Hexagonal SrAuSi from first principles

This crystal was modelled from LaAuSi (P63/mmc; itself a constructed crystal) by replacing La by Sr.

Method
We optimised the atoms and lattice with plane-wave r2SCAN in our DFT code, keeping the symmetry. For comparison we relaxed it with PBEsol (our DFT code).

Computing times, on virtual CPUs of a shared AMD EPYC server
Method | k-points | One run
r2SCAN (our DFT code) | 10×10×5 | 29 s on 1 CPU
PBEsol (our DFT code) | 10×10×5 | 24 s on 1 CPU
TM (VASP) | 10×10×5 | not given
r2SCAN+D3(BJ) (GPAW) | 10×10×5 | not given
HSE06 (our DFT code) | 8×8×4 | 46 s on 4 CPUs
HSE12 (our DFT code) | 8×8×4 | 55 s on 4 CPUs
One run is the wall time to compute the 6-atom cell from scratch, at fixed geometry with those k-points, plus any analysis of its bands, orbitals and charges, which differs between methods.

The plasma energy is the unscreened one, from the bands' slopes on the Fermi surface, which was sampled on a fine grid of its own, and not on the k-mesh. It is not the plasmon's energy, which is shifted by transitions between bands. Among metals that have been measured, Drude fits to optical data mostly come within 10% of such values for simple and noble metals. They are up to about 40% lower for transition metals and their compounds, and lower still for strongly correlated ones. The mean over directions is a root mean square, and can be far from the value in any one direction: here the values in the basal plane and along c differ by a factor of up to 4.2. Spin-orbit coupling can matter with Au: in tests on metals with 5d elements, it lowered the plasma energy by 5% typically and 17% at most. The product ρλ of resistivity and mean free path follows from the Fermi surface alone, which was sampled on a fine grid of its own, and not on the k-mesh. It assumes one mean free path λ for all electrons, and gives neither ρ nor λ by itself. The smaller it is, the less resistivity a thin film's or wire's surfaces add. As a guide to real films it is rough: among metals that have been measured, fits to resistivity against thickness match it for some, and are larger for most, at times tenfold. The mean over directions is a harmonic one, and can be far from the value in any one direction: here the values in the basal plane and along c differ by a factor of up to 8.7. Spin-orbit coupling can matter with Au: in tests on W and Pt, it raised ρλ by 10 to 25%.

Structure
The crystal is hexagonal, P63/mmc (No. 194), with a = 4.265 Å, c = 9.382 Å. Its sites are Si 2d (2/3, 1/3, 1/4); Sr 2a (0, 0, 0); Au 2c (1/3, 2/3, 1/4).

Properties
Property | Method and value
Formation energy (eV/atom) | r2SCAN gives −0.709, PBEsol gives −0.662
Volume per atom (Å³) | r2SCAN gives 24.63, PBEsol gives 23.98
Drude plasma energy (mean over directions), in eV | r2SCAN gives 4.96, PBEsol gives 4.89
Resistivity times mean free path, ρλ (mean over directions), in 10⁻¹⁶ Ω m² | r2SCAN gives 15.3, PBEsol gives 14.5

It has no band gap in r2SCAN, and the states at the Fermi level are mainly Si p. It has none in HSE06 or HSE12 either.

Stability
At 0 K, PBEsol finds no imaginary vibration in a supercell of 192 atoms.